Relaxed structures from a DFT study of these cases:
- MoO2Cl2 adsorbed on a full inhibitor layer of butyltrihydroxysilane (bound by Si(nBu)(OH)3 + NH2* → SiC4H11O3* + NH3; 3.4 per nm²) on amorphous Si3N4 with 4.3 NH2 and 4.3 NH per nm²
- the reaction [C4H10O3Si]H* + MoO2Cl2 → [C4H10O3Si]MoO2Cl* + HCl at a full inhibitor layer of butyltrihydroxysilane (bound by Si(nBu)(OH)3 + NH2* → SiC4H11O3* + NH3; 3.4 per nm²) on amorphous Si3N4 with 4.3 NH2 and 4.3 NH per nm²
- the reaction N-H* + MoO2Cl2 → N-MoO2Cl* + HCl at a full inhibitor layer of butyltrihydroxysilane (bound by Si(nBu)(OH)3 + NH2* → SiC4H11O3* + NH3; 3.4 per nm²) on amorphous Si3N4 with 4.3 NH2 and 4.3 NH per nm²
- MoO2Cl2 adsorbed on a full inhibitor layer of butyltrihydroxysilane (bound by Si(nBu)(OH)3 + NH2* → SiC4H11O3* + NH3; 3.4 per nm²), less one molecule per cell, on amorphous Si3N4 with 4.3 NH2 and 4.3 NH per nm²
- the reaction N-H* + MoO2Cl2 → N-MoO2Cl* + HCl at a full inhibitor layer of butyltrihydroxysilane (bound by Si(nBu)(OH)3 + NH2* → SiC4H11O3* + NH3; 3.4 per nm²), less one molecule per cell, on amorphous Si3N4 with 4.3 NH2 and 4.3 NH per nm²
- the reaction [C4H10O3Si]H* + MoO2Cl2 → [C4H10O3Si]MoO2Cl* + HCl at a full inhibitor layer of butyltrihydroxysilane (bound by Si(nBu)(OH)3 + NH2* → SiC4H11O3* + NH3; 3.4 per nm²), less one molecule per cell, on amorphous Si3N4 with 4.3 NH2 and 4.3 NH per nm²

They can include metastable forms and reference structures, such as a clean host or a free molecule. Learned potentials proposed many of the starting structures, and made any amorphous part.

A slab (C12H55N43O9Si34), relaxed in r2SCAN+rVV10 with the first 39 atoms held:
153
Lattice="10.7284 0 0 0.5929 10.8538 0 0 0 27.5" pbc="T T F"
H 2.188 4.547 6
H 5.754 2.33 6.18
H 10.494 4.261 6.169
H 3.997 7.335 6.398
H 6.981 8.052 6.417
H 3.483 2.948 6.589
H 6.258 10.457 6.727
H 5.228 4.859 6.786
Si 1.007 4.577 6.898
H 1.956 8.568 7.009
H 10.335 1.802 7.178
N 3.734 6.919 7.282
Si 5.192 1.868 7.478
N 3.711 2.662 7.536
N 8.811 6.255 7.483
H 2.967 10.382 7.474
N 5.474 0.144 7.553
H 8.732 0.884 7.605
H 11.187 8.916 7.608
N 0.959 6.191 7.706
Si 7.428 7.49 7.714
N 8.138 0.096 7.828
Si 4.791 5.75 7.882
Si 2.231 7.385 7.867
N 10.335 8.554 8.019
N 1.193 3.546 8.275
Si 10.277 6.88 8.401
N 3.258 10.443 8.433
Si 10.619 2.415 8.501
N 6.178 6.616 8.522
Si 6.697 0.455 8.707
N 6.376 2.136 8.839
Si 2.889 3.427 8.774
Si 9.291 9.658 8.783
Si 8.696 4.95 8.914
N 7.897 8.588 8.904
N 9.094 3.269 8.985
N 3.942 4.813 9.137
N 2.371 7.853 9.543
Si 2.264 0.794 9.619
N 0.546 1.137 9.551
Si 3.485 9.261 9.632
Si 7.497 3.025 9.844
N 9.796 5.966 9.782
N 7.278 4.742 9.901
N 3.075 2.263 10.003
N 4.98 8.635 10.006
Si 6.637 8.929 10.031
Si 6.415 6.196 10.212
N 7.101 10.538 10.34
N 9.644 10.536 10.304
Si 3.922 5.08 10.825
N 3.428 10.557 10.817
Si 10.526 0.271 10.881
Si 1.975 7.057 11.097
N 6.987 7.604 11.111
N 5.004 6.274 11.235
N 2.304 5.334 11.296
Si 10.037 5.749 11.441
N 7.793 2.449 11.456
Si 8.426 10.354 11.507
Si 3.656 2.443 11.627
N 4.638 3.783 11.603
Si 4.751 7.937 11.621
N 0.972 9.684 11.591
N 0.389 7.054 11.728
N 10.512 4.106 11.778
N 10.487 1.355 12.25
N 3.054 7.974 12.152
N 4.734 1.271 12.267
Si 9.429 2.762 12.263
N 8.975 8.856 12.307
Si 4.376 10.709 12.282
Si 1.415 4.244 12.362
Si 10.643 8.567 12.382
H 5.087 4.022 12.484
N 8.752 6.052 12.53
Si 7.921 7.529 12.522
Si 6.457 1.771 12.579
N 2.215 2.7 12.593
N 5.259 9.279 12.616
Si 2.15 9.363 12.812
N 7.377 0.371 12.902
H 8.413 5.263 13.073
Si 1.253 1.393 13.233
N 2.922 10.829 13.325
H 5.716 9.155 13.508
N 6.247 2.875 13.847
H 7.928 10.695 13.767
N 9.05 3.252 13.88
O 1.304 4.91 13.858
H 3.217 6.967 13.913
O 7.102 7.614 13.931
N 0.87 8.774 13.852
H 6.982 3.504 14.13
H 9.874 3.63 14.337
H 5.4 2.981 14.385
H 3.19 3.252 14.446
H 8.665 2.535 14.484
H 1.011 8.009 14.503
O 0.806 1.762 14.75
H 9.436 6.441 14.769
O 3.095 6.661 14.829
O 3.561 4.018 14.91
H 10.926 9.951 14.889
Si 2.412 5.196 15.046
O 9.285 7.138 15.418
Si 7.798 7.848 15.421
O 10.497 10.623 15.498
O 8.002 9.445 15.658
H 8.899 9.837 15.696
Si 0.096 1.008 16.04
H 7.883 1.471 15.994
H 6.355 6.119 16.304
H 2.087 0.159 16.624
H 5.511 2.056 16.608
H 9.816 3.172 16.571
C 1.585 5.164 16.691
H 0.69 5.798 16.664
C 6.648 7.116 16.66
H 5.72 7.701 16.667
H 7.398 3.739 16.854
H 1.232 4.139 16.855
O 1.303 0.531 17.035
C 8.226 1.763 16.994
C 9.709 2.16 16.98
C 7.307 2.863 17.511
H 8.096 0.861 17.602
C 5.854 2.413 17.582
H 2.803 6.622 17.725
H 3.408 4.983 17.846
H 5.189 3.223 17.888
C 2.489 5.581 17.857
H 10.08 2.231 18.007
H 8.15 6.429 18.056
C 7.225 7.017 18.075
H 5.735 1.593 18.294
H 7.507 8.014 18.432
H 7.648 3.194 18.499
H 5.97 5.393 18.698
C 6.251 6.387 19.064
H 5.327 6.975 19.078
C 1.808 5.42 19.212
H 0.889 6.016 19.221
H 1.497 4.376 19.329
H 2.998 6.874 20.295
H 3.617 5.227 20.39
C 2.703 5.825 20.374
H 7.726 5.668 20.481
C 6.82 6.279 20.471
H 7.085 7.264 20.862
H 6.105 5.828 21.161
H 2.2 5.692 21.334

A slab (C12Cl2H55MoN43O11Si34), relaxed in r2SCAN+rVV10 with the first 39 atoms held:
158
Lattice="10.7284 0 0 0.5929 10.8538 0 0 0 27.5" pbc="T T F"
H 2.188 4.547 6
H 5.754 2.33 6.18
H 10.494 4.261 6.169
H 3.997 7.335 6.398
H 6.981 8.052 6.417
H 3.483 2.948 6.589
H 6.258 10.457 6.727
H 5.228 4.859 6.786
Si 1.007 4.577 6.898
H 1.956 8.568 7.009
H 10.335 1.802 7.178
N 3.734 6.919 7.282
Si 5.192 1.868 7.478
N 3.711 2.662 7.536
N 8.811 6.255 7.483
H 2.967 10.382 7.474
N 5.474 0.144 7.553
H 8.732 0.884 7.605
H 11.187 8.916 7.608
N 0.959 6.191 7.706
Si 7.428 7.49 7.714
N 8.138 0.096 7.828
Si 4.791 5.75 7.882
Si 2.231 7.385 7.867
N 10.335 8.554 8.019
N 1.193 3.546 8.275
Si 10.277 6.88 8.401
N 3.258 10.443 8.433
Si 10.619 2.415 8.501
N 6.178 6.616 8.522
Si 6.697 0.455 8.707
N 6.376 2.136 8.839
Si 2.889 3.427 8.774
Si 9.291 9.658 8.783
Si 8.696 4.95 8.914
N 7.897 8.588 8.904
N 9.094 3.269 8.985
N 3.942 4.813 9.137
N 2.371 7.853 9.543
Si 2.269 0.795 9.618
N 0.549 1.144 9.558
Si 3.484 9.262 9.632
Si 7.495 3.027 9.846
N 9.799 5.964 9.786
N 7.277 4.743 9.898
N 3.097 2.254 9.987
N 4.978 8.639 10.014
Si 6.636 8.926 10.033
Si 6.412 6.195 10.213
N 7.098 10.537 10.338
N 9.64 10.543 10.303
Si 3.918 5.081 10.824
N 3.422 10.554 10.818
Si 10.52 0.28 10.883
Si 1.971 7.052 11.093
N 6.987 7.601 11.112
N 4.998 6.276 11.229
N 2.295 5.331 11.282
Si 10.035 5.749 11.448
N 7.786 2.459 11.464
Si 8.418 10.362 11.505
Si 3.662 2.436 11.617
N 4.633 3.786 11.61
Si 4.743 7.934 11.624
N 0.966 9.688 11.588
N 0.387 7.055 11.735
N 10.513 4.113 11.81
N 4.737 1.26 12.248
N 3.042 7.966 12.158
N 10.473 1.353 12.26
Si 9.42 2.767 12.274
N 8.965 8.861 12.298
Si 4.374 10.705 12.282
Si 1.433 4.225 12.355
Si 10.629 8.574 12.363
N 2.2 2.674 12.526
H 5.057 4.036 12.499
N 8.743 6.053 12.528
Si 7.917 7.529 12.524
Si 6.447 1.772 12.584
N 5.255 9.272 12.623
Si 2.146 9.36 12.806
N 7.378 0.378 12.903
H 8.44 5.274 13.106
Si 1.269 1.395 13.205
N 2.913 10.823 13.32
H 5.631 9.133 13.551
H 3.34 6.758 13.757
H 7.912 10.686 13.76
N 6.197 2.848 13.873
N 9.028 3.263 13.889
O 1.413 4.836 13.879
O 7.119 7.619 13.949
N 0.844 8.783 13.851
H 6.868 3.545 14.154
H 5.311 2.913 14.358
H 9.859 3.596 14.366
O 3.646 6.137 14.442
H 8.576 2.574 14.479
H 0.956 7.985 14.468
O 0.813 1.765 14.73
H 10.998 9.922 14.897
Si 2.574 5.053 15.028
H 9.393 6.406 14.963
O 3.471 3.704 15.299
Si 7.809 7.95 15.415
O 9.269 7.19 15.508
O 8.096 9.55 15.512
H 9.003 9.891 15.64
O 10.631 10.554 15.613
Cl 4.813 0.264 15.91
Si 0.152 1.029 16.02
H 7.944 1.8 16.169
H 3.443 3.362 16.204
H 1.145 6.467 16.417
H 5.627 7.86 16.412
Cl 3.01 8.592 16.405
H 10.152 3.228 16.59
C 1.665 5.515 16.576
H 1.885 9.184 16.617
H 0.859 4.78 16.698
H 6.463 6.355 16.677
C 6.598 7.444 16.707
H 5.781 3.012 16.8
H 8 4.197 16.842
O 1.425 0.495 16.948
C 9.917 2.247 17.021
C 8.394 2.108 17.122
Mo 3.199 0.673 17.439
C 7.754 3.417 17.575
C 6.25 3.312 17.739
H 3.363 6.215 17.736
H 8.14 1.305 17.822
O 3.39 2.313 17.824
C 2.485 5.574 17.868
H 10.345 2.278 18.029
H 5.801 4.257 18.05
H 2.872 4.58 18.107
C 6.954 7.912 18.121
H 7.104 8.998 18.115
H 7.911 7.473 18.428
H 5.991 2.563 18.491
H 8.219 3.735 18.516
H 1.283 7.079 18.819
H 4.932 7.999 18.824
O 4.094 10.67 18.853
C 1.67 6.08 19.052
H 0.789 5.438 19.175
H 5.739 6.48 19.17
C 5.884 7.567 19.151
C 2.47 6.122 20.345
H 3.314 6.809 20.257
C 6.223 8.073 20.545
H 6.32 9.161 20.547
H 2.872 5.136 20.588
H 7.168 7.651 20.897
H 1.86 6.451 21.187
H 5.45 7.809 21.268

A slab (C12ClH54MoN43O11Si34), relaxed in r2SCAN+rVV10 with the first 39 atoms held:
156
Lattice="10.7284 0 0 0.5929 10.8538 0 0 0 27.5" pbc="T T F"
H 2.188 4.547 6
H 5.754 2.33 6.18
H 10.494 4.261 6.169
H 3.997 7.335 6.398
H 6.981 8.052 6.417
H 3.483 2.948 6.589
H 6.258 10.457 6.727
H 5.228 4.859 6.786
Si 1.007 4.577 6.898
H 1.956 8.568 7.009
H 10.335 1.802 7.178
N 3.734 6.919 7.282
Si 5.192 1.868 7.478
N 3.711 2.662 7.536
N 8.811 6.255 7.483
H 2.967 10.382 7.474
N 5.474 0.144 7.553
H 8.732 0.884 7.605
H 11.187 8.916 7.608
N 0.959 6.191 7.706
Si 7.428 7.49 7.714
N 8.138 0.096 7.828
Si 4.791 5.75 7.882
Si 2.231 7.385 7.867
N 10.335 8.554 8.019
N 1.193 3.546 8.275
Si 10.277 6.88 8.401
N 3.258 10.443 8.433
Si 10.619 2.415 8.501
N 6.178 6.616 8.522
Si 6.697 0.455 8.707
N 6.376 2.136 8.839
Si 2.889 3.427 8.774
Si 9.291 9.658 8.783
Si 8.696 4.95 8.914
N 7.897 8.588 8.904
N 9.094 3.269 8.985
N 3.942 4.813 9.137
N 2.371 7.853 9.543
Si 2.266 0.796 9.619
N 0.545 1.141 9.557
Si 3.484 9.262 9.63
Si 7.497 3.025 9.847
N 9.799 5.961 9.786
N 7.277 4.742 9.9
N 3.086 2.26 9.996
N 4.979 8.637 10.008
Si 6.637 8.926 10.031
Si 6.414 6.195 10.211
N 7.097 10.536 10.339
N 9.638 10.54 10.307
Si 3.92 5.082 10.823
N 3.422 10.554 10.816
Si 10.518 0.28 10.886
Si 1.969 7.054 11.089
N 6.994 7.598 11.104
N 5.002 6.276 11.234
N 2.3 5.335 11.288
N 7.791 2.459 11.466
Si 10.037 5.747 11.45
Si 8.417 10.359 11.51
Si 3.655 2.443 11.627
N 4.633 3.788 11.609
Si 4.742 7.937 11.618
N 0.961 9.687 11.591
N 0.386 7.056 11.729
N 10.517 4.114 11.817
N 3.042 7.974 12.145
N 4.734 1.266 12.25
N 10.481 1.355 12.264
Si 9.427 2.766 12.28
N 8.964 8.859 12.315
Si 4.376 10.707 12.276
Si 1.436 4.24 12.375
Si 10.631 8.568 12.373
H 5.073 4.032 12.491
N 8.753 6.057 12.54
Si 7.911 7.526 12.523
Si 6.447 1.772 12.584
N 2.204 2.688 12.557
N 5.259 9.274 12.613
Si 2.144 9.367 12.802
N 7.374 0.379 12.905
H 8.424 5.27 13.093
Si 1.271 1.396 13.218
N 2.918 10.825 13.314
H 5.626 9.13 13.543
H 3.177 6.989 13.76
H 7.893 10.686 13.76
N 6.201 2.849 13.874
N 9.031 3.246 13.898
O 1.398 4.896 13.874
O 7.073 7.591 13.923
N 0.859 8.773 13.852
H 6.887 3.529 14.161
H 5.306 2.962 14.331
H 9.848 3.609 14.379
H 8.601 2.542 14.486
H 1.012 7.996 14.487
O 3.226 6.658 14.677
O 0.83 1.731 14.758
H 10.905 9.892 14.825
H 9.321 6.456 14.893
Si 2.458 5.277 15.076
O 3.6 4.108 15.249
Si 7.701 7.924 15.417
O 10.468 10.581 15.442
O 7.983 9.525 15.52
O 9.145 7.138 15.55
H 8.895 9.875 15.588
Cl 4.642 0.048 15.952
Si 0.094 0.923 15.974
H 3.438 3.513 15.997
H 7.944 1.713 16.161
H 5.467 7.771 16.326
H 0.549 6.016 16.399
C 1.492 5.506 16.636
H 10.124 3.117 16.673
H 6.376 6.334 16.702
C 6.449 7.428 16.676
O 1.339 0.201 16.838
H 5.77 2.831 16.813
H 1.21 4.516 17.019
C 8.382 1.927 17.144
C 9.905 2.113 17.054
H 7.954 4.029 17.112
Mo 3.023 0.722 17.366
H 2.517 7.268 17.35
O 3.052 2.418 17.468
H 8.151 1.045 17.75
C 7.698 3.158 17.729
C 2.223 6.284 17.735
C 6.187 3.01 17.807
H 3.156 5.774 18.001
H 6.838 9.075 18.015
H 10.332 2.094 18.062
C 6.734 7.985 18.075
H 5.708 3.904 18.212
H 5.908 2.167 18.445
H 7.697 7.608 18.439
H 8.112 3.362 18.723
H 0.434 6.962 18.703
H 4.684 8.006 18.699
O 3.334 0.103 18.899
C 1.37 6.466 18.986
C 5.645 7.65 19.085
H 5.552 6.56 19.169
H 1.087 5.479 19.369
H 2.346 8.26 19.723
C 2.072 7.262 20.076
H 2.992 6.764 20.392
H 5.947 9.351 20.386
C 5.904 8.262 20.453
H 6.854 7.913 20.866
H 1.439 7.383 20.957
H 5.117 8.007 21.165
